Relaxed point defects in MgCd2Se3 (Cmc21)

Each is one defect in a periodic cell, named by the atoms that it adds and removes. Nearby atoms may have rearranged, and its site needn't be the most stable one. Unless it was free, the lattice is the bulk crystal's, which may come from another functional.

One Se vacancy (Cd16Mg8Se23, charge -2), relaxed in r2SCAN+rVV10:
47
Lattice="0 -7.4082 6.9684 0 -7.4082 -6.9684 12.8217 0 0" pbc="T T T"
Se 6.36 -4.863 -4.439
Se 8.511 -8.689 -4.334
Se 4.339 -8.565 -4.285
Se 0.107 -8.356 -4.306
Se 10.691 -4.958 -4.291
Cd 3.738 -5.818 -4.196
Mg 6.375 -9.891 -3.523
Cd 10.809 -9.739 -3.474
Cd 8.453 -6.155 -3.502
Cd 2.18 -9.858 -3.437
Mg 0.131 -5.859 -3.37
Se 4.241 -6.136 -1.157
Se 4.495 -13.613 -1.01
Se 6.396 -9.92 -0.954
Se 6.433 -2.544 -0.988
Se 8.576 -13.528 -0.857
Se 0.19 -13.564 -0.803
Se 2.078 -10.003 -0.769
Se 10.755 -9.825 -0.806
Se 0.013 -6.276 -0.822
Se 8.506 -6.117 -0.827
Se 2.121 -2.402 -0.809
Se 10.809 -2.404 -0.79
Mg 6.295 -4.967 -0.147
Cd 10.808 -12.362 0.01
Mg 6.455 -12.321 -0.03
Cd 4.215 -8.564 -0.037
Cd 8.519 -8.644 -0.002
Cd 2.185 -4.916 0.005
Cd 4.321 -1.234 0.026
Cd 8.54 -1.249 -0.038
Mg 0.055 -8.665 0.092
Cd 10.737 -4.931 0.06
Mg 0.099 -1.153 0.079
Cd 2.444 -12.458 0.457
Se 6.365 -4.87 2.444
Se 4.071 -8.902 2.596
Se 0.028 -8.564 2.637
Se 8.452 -8.633 2.664
Se 2.138 -4.966 2.664
Se 10.808 -4.901 2.732
Cd 4.311 -6.397 3.348
Mg 6.289 -9.859 3.391
Cd 8.515 -6.082 3.436
Cd 10.707 -9.827 3.482
Cd 1.551 -10.818 3.576
Mg 0.083 -6.192 3.576

One Se vacancy (Cd16Mg8Se23, charge -1, atomic moments summing to 0.5 μB), relaxed in r2SCAN+rVV10:
47
Lattice="0 -7.4082 6.9684 0 -7.4082 -6.9684 12.8217 0 0" pbc="T T T"
Se 6.342 -4.869 -4.428
Se 8.501 -8.684 -4.329
Se 4.263 -8.519 -4.314
Se 0.096 -8.42 -4.346
Se 10.736 -4.945 -4.299
Cd 3.77 -5.794 -3.973
Mg 6.332 -9.839 -3.535
Cd 10.783 -9.796 -3.491
Cd 8.477 -6.154 -3.499
Cd 2.161 -9.878 -3.416
Mg 0.111 -5.966 -3.422
Se 4.252 -6.13 -1.133
Se 6.38 -9.914 -0.962
Se 6.415 -2.531 -0.972
Se 4.41 -13.593 -0.895
Se 8.554 -13.515 -0.862
Se 0.03 -6.261 -0.877
Se 2.088 -2.473 -0.915
Se 0.201 -13.58 -0.774
Se 10.753 -9.83 -0.824
Se 8.5 -6.108 -0.829
Se 10.777 -2.404 -0.803
Se 2.082 -9.99 -0.746
Mg 6.31 -4.946 -0.115
Cd 10.798 -12.367 -0.007
Mg 6.443 -12.311 -0.024
Cd 4.229 -8.573 -0.037
Cd 8.517 -8.641 -0.025
Cd 2.181 -4.937 0.029
Cd 10.738 -4.93 0.037
Cd 4.263 -1.28 -0.006
Mg 0.082 -1.195 0.034
Cd 8.524 -1.225 -0.028
Mg 0.04 -8.656 0.065
Cd 2.396 -12.409 0.512
Se 6.326 -4.854 2.48
Se 4.115 -8.856 2.621
Se 0.09 -8.653 2.63
Se 8.459 -8.621 2.645
Se 2.109 -4.975 2.671
Se 10.828 -4.958 2.712
Cd 1.933 -10.655 3.365
Mg 6.33 -9.866 3.41
Cd 4.275 -6.327 3.441
Cd 8.507 -6.066 3.428
Cd 10.695 -9.812 3.479
Mg 0.093 -6.254 3.601

One interstitial Se atom (Cd16Mg8Se25, charge -2), loosely relaxed in r2SCAN+rVV10:
49
Lattice="0 -7.4082 6.9684 0 -7.4082 -6.9684 12.8217 0 0" pbc="T T T"
Se 12.818 -8.402 -4.543
Se 6.411 -4.873 -4.461
Se 4.466 -8.808 -4.425
Se 8.351 -8.783 -4.421
Se 2.499 -5.233 -4.102
Se 10.339 -5.227 -4.108
Mg 0.008 -5.889 -3.735
Cd 2.12 -9.638 -3.571
Cd 10.691 -9.632 -3.567
Mg 6.414 -10.093 -3.451
Cd 4.596 -6.425 -3.326
Cd 8.239 -6.4 -3.318
Se -0.001 -6.37 -1.096
Se 2.13 -9.82 -0.955
Se 2.051 -2.484 -0.971
Se 10.763 -2.485 -0.97
Se -0.001 -13.614 -0.933
Se 4.256 -13.553 -0.854
Se 8.567 -13.55 -0.86
Se 6.409 -10.018 -0.898
Se 10.691 -9.816 -0.949
Se 6.41 -2.58 -0.949
Se 4.383 -6.19 -0.701
Se 8.444 -6.184 -0.694
Cd 2.034 -5.015 -0.143
Cd 10.795 -5.011 -0.132
Cd 4.243 -1.267 -0.112
Cd 8.574 -1.262 -0.109
Mg 12.816 -1.211 -0.138
Mg 6.412 -12.441 -0.043
Cd 4.283 -8.719 0.042
Cd 8.532 -8.716 0.039
Mg 6.409 -4.912 0.111
Cd 2.076 -12.31 0.214
Cd 10.748 -12.305 0.21
Mg 0.002 -8.75 0.177
Se 0.01 -11.021 1.641
Se 2.133 -4.746 2.532
Se 10.678 -4.74 2.54
Se 12.82 -7.952 2.64
Se 6.409 -5.048 2.648
Se 4.264 -8.734 2.688
Se 8.56 -8.742 2.685
Cd 1.894 -9.906 3.282
Cd 10.937 -9.904 3.281
Mg 6.409 -9.925 3.458
Cd 4.136 -6.202 3.46
Cd 8.677 -6.212 3.455
Mg 12.815 -5.689 3.553

One interstitial Se atom (Cd16Mg8Se25, charge -1, atomic moments summing to 0.7 μB), loosely relaxed in r2SCAN+rVV10:
49
Lattice="0 -7.4082 6.9684 0 -7.4082 -6.9684 12.8217 0 0" pbc="T T T"
Se 12.815 -8.421 -4.502
Se 6.405 -4.826 -4.489
Se 4.414 -8.751 -4.4
Se 8.4 -8.737 -4.391
Se 2.474 -5.135 -4.168
Se 10.347 -5.124 -4.167
Mg 12.817 -5.952 -3.664
Mg 6.41 -10.027 -3.484
Cd 2.104 -9.693 -3.543
Cd 10.705 -9.684 -3.526
Cd 4.603 -6.353 -3.364
Cd 8.227 -6.332 -3.358
Se 12.818 -6.384 -1.063
Se 0.004 -13.637 -0.94
Se 4.297 -13.578 -0.883
Se 8.538 -13.572 -0.878
Se 6.416 -9.997 -0.932
Se 2.128 -9.851 -0.913
Se 10.713 -9.853 -0.892
Se 6.413 -2.578 -0.949
Se 2.053 -2.482 -0.927
Se 10.763 -2.486 -0.92
Se 4.356 -6.179 -0.751
Se 8.462 -6.184 -0.742
Mg 6.416 -12.409 -0.073
Cd 2.026 -5.012 -0.119
Cd 10.789 -5.015 -0.107
Cd 4.26 -1.277 -0.092
Cd 8.562 -1.27 -0.082
Mg 12.817 -1.218 -0.092
Cd 4.3 -8.707 0.015
Cd 8.531 -8.71 0.023
Cd 2.127 -12.363 0.109
Cd 10.716 -12.362 0.125
Mg 6.409 -4.925 0.063
Mg 0.014 -8.789 0.172
Se 0.04 -11.186 1.743
Se 2.121 -4.789 2.549
Se 12.8 -8.054 2.639
Se 6.409 -4.984 2.602
Se 10.682 -4.775 2.558
Se 4.275 -8.709 2.661
Se 8.543 -8.715 2.667
Cd 10.879 -9.863 3.366
Cd 1.938 -9.84 3.362
Cd 4.186 -6.186 3.434
Cd 8.628 -6.193 3.44
Mg 6.406 -9.885 3.466
Mg 12.808 -5.759 3.538

Se in place of one Mg atom (Cd16Mg7Se25, charge +2), relaxed in r2SCAN+rVV10:
48
Lattice="0 -7.4082 6.9684 0 -7.4082 -6.9684 12.8217 0 0" pbc="T T T"
Se 4.341 -8.682 -4.359
Se 8.479 -8.678 -4.359
Se 0 -8.62 -4.361
Se 6.407 -4.855 -4.435
Se 2.094 -4.957 -4.325
Se 10.718 -4.946 -4.325
Mg 6.41 -9.922 -3.5
Cd 4.382 -6.23 -3.46
Cd 8.437 -6.223 -3.463
Se 12.813 -6.193 -3.514
Cd 2.241 -9.924 -3.437
Cd 10.579 -9.92 -3.44
Se 12.817 -13.649 -0.938
Se 6.409 -9.948 -0.95
Se 0.002 -6.209 -0.918
Se 6.411 -2.558 -0.932
Se 4.33 -13.553 -0.845
Se 8.484 -13.554 -0.847
Se 2.104 -9.848 -0.819
Se 10.714 -9.846 -0.82
Se 4.342 -6.166 -0.84
Se 8.479 -6.162 -0.843
Se 2.075 -2.415 -0.826
Se 10.745 -2.421 -0.823
Cd 2.124 -12.373 -0.099
Cd 10.687 -12.37 -0.101
Mg 6.407 -12.317 -0.026
Cd 4.327 -8.665 0.013
Cd 8.491 -8.661 0.007
Mg 12.82 -8.696 -0.043
Cd 2.223 -4.894 -0.015
Mg 6.41 -4.92 0.009
Cd 10.601 -4.902 -0.007
Cd 4.32 -1.24 -0.038
Cd 8.503 -1.241 -0.039
Mg 12.819 -1.195 -0.039
Se 0.001 -8.539 2.501
Se 8.499 -8.698 2.646
Se 2.07 -4.971 2.613
Se 10.748 -4.97 2.622
Se 6.409 -4.894 2.557
Se 4.317 -8.696 2.651
Mg 6.407 -9.896 3.496
Cd 2.092 -9.766 3.516
Cd 10.727 -9.753 3.52
Mg 0 -6.176 3.471
Cd 4.291 -6.175 3.47
Cd 8.527 -6.178 3.467

Se in place of one Mg atom (Cd16Mg7Se25, charge -2), loosely relaxed in r2SCAN+rVV10:
48
Lattice="0 -7.4082 6.9684 0 -7.4082 -6.9684 12.8217 0 0" pbc="T T T"
Se 12.56 -9.817 -4.699
Se 0.752 -7.505 -4.491
Se 2.049 -4.952 -4.361
Se 6.434 -4.87 -4.388
Se 4.459 -8.631 -4.33
Se 8.443 -8.581 -4.296
Se 10.937 -5.01 -4.223
Mg 6.445 -9.899 -3.46
Cd 2.178 -9.674 -3.48
Cd 4.235 -6.102 -3.53
Cd 8.673 -6.016 -3.495
Cd 10.397 -10.014 -3.312
Se 12.779 -13.491 -1.028
Se 12.798 -6.102 -1.049
Se 6.389 -9.893 -0.903
Se 6.406 -2.485 -0.909
Se 2.071 -2.364 -0.871
Se 10.774 -2.275 -0.896
Se 4.328 -13.497 -0.838
Se 8.491 -13.485 -0.769
Se 2.028 -9.747 -0.844
Se 4.288 -6.049 -0.848
Se 8.514 -6.022 -0.828
Se 10.691 -9.768 -0.732
Cd 2.09 -12.28 -0.005
Mg 6.393 -12.281 0.031
Cd 4.241 -8.558 -0.034
Cd 8.486 -8.515 0.012
Mg 12.79 -8.4 -0.039
Cd 1.989 -4.893 0.039
Mg 6.394 -4.883 -0.007
Cd 10.808 -4.801 -0.005
Cd 4.248 -1.196 0
Cd 8.564 -1.216 0.009
Mg 0.085 -0.996 0.088
Cd 10.712 -12.286 0.17
Se 12.783 -8.497 2.531
Se 4.294 -8.715 2.626
Se 10.595 -5.113 2.646
Se 6.427 -4.868 2.565
Se 8.428 -8.72 2.654
Se 2.21 -4.927 2.686
Cd 2.018 -9.887 3.447
Cd 10.686 -9.928 3.429
Mg 0.023 -6.078 3.397
Mg 6.359 -9.917 3.498
Cd 4.319 -6.221 3.473
Cd 8.451 -6.267 3.565

Se in place of one Mg atom (Cd16Mg7Se25, charge +1, atomic moments summing to 0.6 μB), relaxed in r2SCAN+rVV10:
48
Lattice="0 -7.4082 6.9684 0 -7.4082 -6.9684 12.8217 0 0" pbc="T T T"
Se 0 -8.712 -4.427
Se 2.199 -4.928 -4.353
Se 6.407 -4.86 -4.421
Se 4.344 -8.674 -4.341
Se 8.477 -8.673 -4.34
Se 10.616 -4.923 -4.349
Se 12.815 -6.212 -3.99
Mg 6.41 -9.914 -3.488
Cd 2.232 -9.917 -3.422
Cd 10.592 -9.914 -3.422
Cd 4.381 -6.219 -3.418
Cd 8.434 -6.217 -3.419
Se 4.34 -13.554 -0.854
Se 8.478 -13.553 -0.855
Se 12.819 -13.637 -0.912
Se 6.409 -9.948 -0.935
Se 12.82 -6.227 -0.934
Se 6.41 -2.547 -0.922
Se 2.085 -9.824 -0.809
Se 10.733 -9.825 -0.806
Se 4.33 -6.142 -0.801
Se 8.488 -6.14 -0.802
Se 2.091 -2.441 -0.813
Se 10.726 -2.443 -0.81
Cd 2.145 -12.348 -0.077
Cd 10.672 -12.348 -0.074
Mg 12.819 -1.219 -0.068
Mg 6.409 -12.323 -0.014
Cd 4.313 -8.653 0.01
Cd 8.505 -8.651 0.007
Mg 12.82 -8.598 -0.013
Cd 2.106 -4.957 -0.012
Cd 10.712 -4.96 -0.008
Mg 6.408 -4.912 0.02
Cd 4.306 -1.236 -0.026
Cd 8.512 -1.235 -0.025
Se -0.001 -8.556 2.55
Se 2.081 -4.969 2.643
Se 10.737 -4.969 2.647
Se 6.409 -4.881 2.567
Se 4.323 -8.696 2.655
Se 8.495 -8.696 2.651
Mg 6.409 -9.899 3.501
Cd 2.102 -9.795 3.531
Cd 10.717 -9.786 3.535
Cd 4.292 -6.179 3.463
Cd 8.527 -6.18 3.462
Mg 12.82 -6.174 3.492

Se in place of one Mg atom (Cd16Mg7Se25, charge -1, atomic moments summing to 0.6 μB), loosely relaxed in r2SCAN+rVV10:
48
Lattice="0 -7.4082 6.9684 0 -7.4082 -6.9684 12.8217 0 0" pbc="T T T"
Se 12.717 -9.558 -4.573
Se 0.338 -7.151 -4.444
Se 6.444 -4.898 -4.392
Se 4.296 -8.635 -4.315
Se 8.453 -8.632 -4.313
Se 10.899 -5.047 -4.282
Se 2.064 -4.892 -4.347
Mg 6.376 -9.859 -3.485
Cd 4.233 -6.091 -3.51
Cd 8.645 -6.101 -3.478
Cd 2.25 -10.027 -3.406
Cd 10.429 -10.03 -3.298
Se 12.812 -13.468 -1.064
Se 12.782 -6.117 -1.057
Se 6.394 -9.891 -0.922
Se 6.4 -2.489 -0.909
Se 10.784 -2.302 -0.851
Se 4.327 -13.487 -0.825
Se 8.487 -13.5 -0.802
Se 2.056 -9.731 -0.819
Se 4.3 -6.046 -0.848
Se 8.511 -6.043 -0.822
Se 2.049 -2.325 -0.834
Se 10.699 -9.773 -0.727
Mg 12.792 -8.414 -0.052
Cd 1.999 -4.888 -0.059
Cd 2.105 -12.255 0.004
Mg 6.408 -12.275 0.022
Cd 4.279 -8.548 -0.019
Cd 8.485 -8.538 0.024
Mg 6.4 -4.881 -0.002
Cd 10.794 -4.839 -0.011
Cd 4.265 -1.192 -0.009
Cd 8.551 -1.219 -0.012
Cd 10.708 -12.308 0.084
Mg 0.032 -0.96 0.056
Se 12.8 -8.546 2.514
Se 4.348 -8.706 2.636
Se 2.178 -5.076 2.6
Se 10.633 -5.053 2.639
Se 6.427 -4.846 2.567
Se 8.498 -8.739 2.672
Mg 12.813 -6.152 3.376
Mg 6.409 -9.934 3.496
Cd 10.753 -9.946 3.476
Cd 2.082 -9.814 3.489
Cd 8.474 -6.252 3.525
Cd 4.361 -6.218 3.499

Mg in place of one Se atom (Cd16Mg9Se23, charge +4), relaxed in r2SCAN+rVV10:
48
Lattice="0 -7.4082 6.9684 0 -7.4082 -6.9684 12.8217 0 0" pbc="T T T"
Se 8.363 -8.701 -4.257
Se 12.805 -8.653 -4.289
Se 10.649 -4.947 -4.323
Se 4.264 -8.767 -4.2
Cd 8.478 -6.192 -3.56
Cd 10.585 -9.922 -3.5
Mg 6.357 -10.005 -3.399
Cd 2.064 -9.897 -3.316
Cd 4.752 -6.457 -3.253
Mg 12.281 -6.471 -3.224
Cd 1.946 -12.53 -1.121
Se 8.698 -13.739 -0.873
Se 10.701 -9.823 -0.861
Se 8.322 -6.191 -0.927
Se 6.372 -2.49 -0.872
Se 6.263 -9.981 -0.798
Se 12.8 -6.332 -0.79
Se 4.223 -5.805 -0.817
Se 4.366 -13.483 -0.724
Se 10.738 -2.563 -0.741
Se 2.234 -9.946 -0.568
Se 2.084 -2.369 -0.636
Mg 6.734 -12.48 -0.192
Cd 10.693 -12.27 0.005
Cd 8.511 -8.65 0.009
Cd 4.336 -8.209 -0.049
Cd 10.551 -5.081 -0.035
Mg 12.805 -8.748 0.054
Cd 1.911 -4.864 0.148
Mg 6.435 -4.83 0.095
Cd 8.556 -1.376 0.085
Mg 12.734 -1.276 0.134
Cd 4.331 -1.217 0.139
Mg 4.319 -11.073 0.761
Se 6.193 -12.186 2.381
Se 4.248 -8.837 2.592
Se 8.44 -8.749 2.624
Se 12.682 -8.689 2.579
Se 6.413 -4.955 2.637
Se 10.632 -4.967 2.583
Se 2.021 -5.061 2.844
Mg 12.587 -6.285 3.409
Cd 8.559 -6.279 3.466
Cd 4.337 -6.233 3.475
Mg 6.414 -9.882 3.58
Cd 10.567 -9.898 3.638
Cd 1.983 -9.309 3.821
Se 12.608 -6.396 5.984

Mg in place of one Se atom (Cd16Mg9Se23, charge -2), relaxed in r2SCAN+rVV10:
48
Lattice="0 -7.4082 6.9684 0 -7.4082 -6.9684 12.8217 0 0" pbc="T T T"
Se 0.08 -8.363 -4.451
Se 4.458 -8.849 -4.385
Se 6.177 -4.908 -4.399
Se 8.473 -8.653 -4.336
Se 10.765 -5.032 -4.287
Cd 2.141 -9.882 -3.644
Cd 8.436 -6.097 -3.562
Mg 0.573 -5.862 -3.582
Mg 6.471 -10.013 -3.452
Cd 10.783 -9.667 -3.541
Cd 3.321 -6.732 -3.099
Se 2.053 -9.768 -1.005
Se 0.038 -6.176 -1.021
Se 6.457 -2.57 -0.958
Se 0.056 -13.573 -0.905
Se 4.289 -13.576 -0.922
Se 6.424 -9.987 -0.896
Se 10.75 -9.836 -0.881
Se 8.545 -6.114 -0.881
Se 2.111 -2.45 -0.895
Se 10.793 -2.383 -0.894
Se 8.509 -13.539 -0.816
Se 4.412 -6.257 -0.581
Cd 8.545 -8.63 -0.052
Mg 0.016 -8.542 -0.099
Cd 10.778 -4.911 -0.058
Cd 4.292 -1.24 -0.051
Mg 6.347 -12.392 0.002
Cd 10.731 -12.347 0.04
Cd 2.167 -4.936 -0.006
Mg 6.467 -4.937 0.029
Cd 8.559 -1.259 -0.029
Mg 0.092 -1.172 -0.032
Cd 4.244 -8.788 0.125
Cd 2.11 -12.219 0.315
Se 12.574 -8.325 2.427
Mg 3.463 -11.698 2.605
Se 8.431 -8.639 2.615
Se 2.109 -5.028 2.648
Se 6.43 -4.981 2.589
Se 10.747 -4.802 2.623
Se 4.082 -9.031 2.753
Mg 6.382 -9.917 3.434
Cd 10.64 -9.892 3.386
Cd 4.276 -6.39 3.438
Cd 1.005 -10.5 3.457
Cd 8.621 -6.129 3.492
Mg 12.79 -6.065 3.522

Mg in place of one Se atom (Cd16Mg9Se23, charge +3, atomic moments summing to 0.4 μB), relaxed in r2SCAN+rVV10:
48
Lattice="0 -7.4082 6.9684 0 -7.4082 -6.9684 12.8217 0 0" pbc="T T T"
Se 8.42 -8.727 -4.254
Se 12.818 -8.665 -4.321
Se 10.652 -4.98 -4.283
Se 4.243 -8.49 -4.16
Cd 10.635 -9.973 -3.489
Cd 8.441 -6.216 -3.516
Cd 4.07 -5.908 -3.506
Mg 6.3 -9.863 -3.418
Cd 2.142 -9.842 -3.359
Mg 12.366 -6.467 -3.234
Cd 1.941 -12.519 -1.035
Se 12.602 -13.812 -0.94
Se 8.646 -13.713 -0.892
Se 8.326 -6.197 -0.876
Se 4.191 -5.827 -0.862
Se 6.339 -2.466 -0.889
Se 6.247 -10.008 -0.815
Se 10.696 -9.846 -0.84
Se 12.809 -6.351 -0.771
Se 4.353 -13.499 -0.704
Se 10.708 -2.567 -0.749
Se 2.076 -2.445 -0.727
Se 2.22 -9.928 -0.598
Mg 6.681 -12.474 -0.135
Cd 4.348 -8.241 -0.142
Cd 10.66 -12.299 0.045
Cd 8.477 -8.681 0.012
Cd 10.566 -5.087 -0.018
Mg 6.388 -4.825 0.048
Mg 12.796 -8.767 0.107
Cd 8.527 -1.357 0.076
Mg 12.754 -1.325 0.085
Cd 1.949 -4.894 0.216
Cd 4.258 -1.247 0.172
Mg 4.238 -11.073 0.953
Se 6.282 -12.195 2.438
Se 0.066 -8.809 2.64
Se 4.333 -8.766 2.558
Se 8.525 -8.699 2.64
Se 10.722 -5.036 2.611
Se 6.376 -4.846 2.611
Se 2.033 -5.033 2.902
Cd 8.522 -6.192 3.431
Mg 6.479 -9.85 3.546
Mg 12.682 -6.394 3.455
Cd 4.349 -6.205 3.506
Cd 2.204 -9.973 3.63
Cd 10.67 -9.893 3.604

Mg in place of one Se atom (Cd16Mg9Se23, charge -1, atomic moments summing to 0.4 μB), relaxed in r2SCAN+rVV10:
48
Lattice="0 -7.4082 6.9684 0 -7.4082 -6.9684 12.8217 0 0" pbc="T T T"
Se 0.094 -8.438 -4.481
Se 4.396 -8.893 -4.438
Se 6.34 -4.87 -4.394
Se 8.468 -8.671 -4.304
Se 10.837 -5.014 -4.279
Cd 2.125 -9.966 -3.629
Mg 0.472 -5.953 -3.589
Mg 6.427 -10.008 -3.458
Cd 10.781 -9.715 -3.543
Cd 8.544 -6.149 -3.479
Cd 3.273 -6.781 -3.158
Se 2.035 -2.527 -1.117
Se 2.043 -9.666 -0.993
Se 0.015 -6.134 -1.036
Se 6.389 -9.975 -0.9
Se 10.731 -9.839 -0.881
Se 6.4 -2.54 -0.919
Se 10.746 -2.366 -0.856
Se 0.1 -13.555 -0.833
Se 8.508 -13.536 -0.816
Se 8.527 -6.103 -0.822
Se 4.182 -13.508 -0.744
Se 4.405 -6.238 -0.671
Mg 12.771 -8.492 -0.111
Cd 4.156 -1.279 -0.115
Mg 0.099 -1.215 -0.077
Mg 6.373 -12.377 0
Cd 10.724 -12.345 0.039
Cd 8.52 -8.644 -0.044
Cd 2.18 -4.938 -0.031
Cd 10.757 -4.888 -0.025
Cd 8.51 -1.239 0.008
Mg 6.429 -4.921 0.056
Cd 4.27 -8.721 0.151
Cd 2 -12.013 0.366
Se 12.57 -8.368 2.447
Mg 3.767 -11.785 2.597
Se 8.451 -8.632 2.623
Se 2.112 -5.085 2.626
Se 6.392 -5.004 2.626
Se 10.775 -4.849 2.649
Se 4.093 -9.021 2.776
Cd 1.303 -10.449 2.973
Cd 10.631 -9.895 3.449
Mg 6.426 -9.884 3.483
Cd 8.615 -6.128 3.493
Cd 4.257 -6.348 3.589
Mg 12.817 -6.096 3.576

Cd in place of one Se atom (Cd17Mg8Se23, charge +4), relaxed in r2SCAN+rVV10:
48
Lattice="0 -7.4082 6.9684 0 -7.4082 -6.9684 12.8217 0 0" pbc="T T T"
Mg 0.021 -6.302 -4.86
Se 6.418 -4.917 -4.39
Se 4.272 -8.724 -4.342
Se 8.534 -8.723 -4.338
Se 12.81 -8.727 -4.35
Se 2.048 -4.912 -4.206
Se 10.803 -4.929 -4.177
Mg 6.403 -9.887 -3.526
Cd 4.32 -6.237 -3.526
Cd 8.51 -6.239 -3.518
Cd 2.139 -9.902 -3.408
Cd 10.659 -9.895 -3.386
Cd 0.005 -3.831 -2.575
Se 6.405 -10.091 -0.987
Se 4.33 -6.269 -0.885
Se 8.495 -6.272 -0.88
Se 6.405 -2.678 -0.895
Se 1.99 -2.647 -0.93
Se 10.793 -2.633 -0.924
Se 4.327 -13.658 -0.763
Se 2.121 -9.817 -0.764
Se 8.5 -13.662 -0.749
Se 10.693 -9.834 -0.744
Se 0.007 -13.729 -0.618
Mg 6.412 -12.416 0.042
Cd 2.251 -12.311 -0.012
Cd 10.584 -12.331 0.012
Cd 4.417 -8.74 0.01
Cd 8.396 -8.745 0.011
Mg 6.411 -5.076 -0.02
Cd 4.358 -1.328 0.01
Cd 8.47 -1.341 0.009
Mg 12.806 -1.438 0.094
Mg 12.819 -9.138 0.306
Cd 2.638 -4.829 0.355
Cd 10.177 -4.823 0.368
Se 6.423 -4.838 2.516
Se 4.534 -8.543 2.628
Se 8.293 -8.546 2.629
Se 0 -8.651 2.779
Se 2.068 -5.041 2.838
Se 10.762 -5.033 2.847
Cd 2.439 -9.697 3.357
Cd 10.387 -9.706 3.356
Mg 6.412 -9.989 3.546
Cd 4.392 -6.082 3.588
Cd 8.446 -6.091 3.604
Mg 0.001 -6.24 3.708

Cd in place of one Se atom (Cd17Mg8Se23, charge -2), relaxed in r2SCAN+rVV10:
48
Lattice="0 -7.4082 6.9684 0 -7.4082 -6.9684 12.8217 0 0" pbc="T T T"
Se 4.535 -8.844 -4.412
Se 0.047 -8.269 -4.42
Se 6.259 -5.012 -4.353
Se 8.505 -8.673 -4.303
Se 10.772 -4.991 -4.292
Cd 2.161 -9.771 -3.807
Cd 8.484 -6.108 -3.553
Cd 10.814 -9.667 -3.504
Mg 6.503 -10.038 -3.424
Mg 0.314 -5.795 -3.379
Cd 3.85 -6.575 -3.089
Se 2.06 -9.592 -1.162
Se 4.407 -13.581 -1.061
Se 0.03 -13.58 -1.012
Se 6.466 -2.573 -0.967
Se 6.418 -10.005 -0.865
Se 0.027 -6.172 -0.867
Se 8.577 -6.138 -0.867
Se 10.791 -2.367 -0.865
Se 8.536 -13.542 -0.787
Se 10.734 -9.832 -0.848
Se 2.098 -2.403 -0.739
Se 4.445 -6.285 -0.49
Cd 2.202 -12.108 -0.256
Mg 0.004 -8.587 -0.054
Cd 4.348 -1.188 -0.075
Cd 10.772 -12.35 0.025
Cd 8.523 -8.637 0.007
Cd 2.209 -4.934 0.027
Mg 6.514 -4.927 0.021
Cd 10.742 -4.871 0.007
Cd 8.547 -1.255 0.007
Mg 0.05 -1.102 0.006
Mg 6.375 -12.408 0.067
Cd 4.225 -8.859 0.183
Cd 2.666 -12.23 2.316
Se 12.58 -8.375 2.466
Se 6.481 -4.973 2.571
Se 8.353 -8.689 2.659
Se 2.136 -4.977 2.683
Se 10.714 -4.798 2.663
Se 3.984 -9.028 2.781
Cd 4.335 -6.447 3.285
Mg 6.254 -10.01 3.425
Cd 10.605 -9.87 3.418
Mg 12.787 -6.063 3.43
Cd 8.606 -6.187 3.528
Cd 1.17 -10.374 3.655

Cd in place of one Se atom (Cd17Mg8Se23, charge -4), loosely relaxed in r2SCAN+rVV10:
48
Lattice="0 -7.4082 6.9684 0 -7.4082 -6.9684 12.8217 0 0" pbc="T T T"
Se 12.799 -8.304 -4.449
Se 4.489 -8.795 -4.321
Se 8.524 -8.627 -4.323
Se 10.922 -4.981 -4.343
Se 6.465 -4.938 -4.251
Mg 0.749 -5.653 -3.85
Cd 2.096 -9.745 -3.714
Cd 10.798 -9.731 -3.554
Cd 8.676 -6.065 -3.505
Mg 6.514 -9.936 -3.405
Cd 3.541 -6.445 -3.148
Se 0.114 -6.132 -1.169
Se 1.914 -9.947 -1.089
Se 6.396 -9.986 -0.851
Se 10.694 -9.851 -0.892
Se 6.401 -2.62 -0.878
Se 10.736 -2.483 -0.922
Se 8.353 -13.568 -0.798
Se 8.533 -6.18 -0.811
Se 4.16 -13.423 -0.733
Se 2.121 -2.403 -0.606
Se 4.372 -6.53 -0.52
Mg 0.014 -8.525 -0.256
Cd 10.813 -5.008 -0.126
Cd 10.611 -12.374 0.012
Cd 8.497 -8.68 0.048
Cd 2.254 -5.001 -0.003
Mg 6.364 -5.043 0.003
Cd 8.537 -1.298 -0.02
Mg 12.797 -1.217 0.001
Cd 4.339 -1.103 0.008
Mg 6.262 -12.336 0.178
Cd 1.29 -12.435 0.314
Cd 4.039 -9.242 0.417
Cd 3.38 -11.774 1.982
Se 12.765 -8.393 2.276
Se 10.712 -4.835 2.538
Se 6.549 -4.866 2.566
Se 8.497 -8.716 2.713
Se 2.136 -4.93 2.654
Se 4.22 -8.591 3.004
Cd 10.863 -9.848 3.347
Mg 12.802 -6.101 3.264
Mg 6.318 -9.927 3.504
Cd 8.632 -6.195 3.515
Cd 1.654 -10.317 3.628
Cd 4.402 -6.087 3.618
Se 12.367 -6.467 5.699
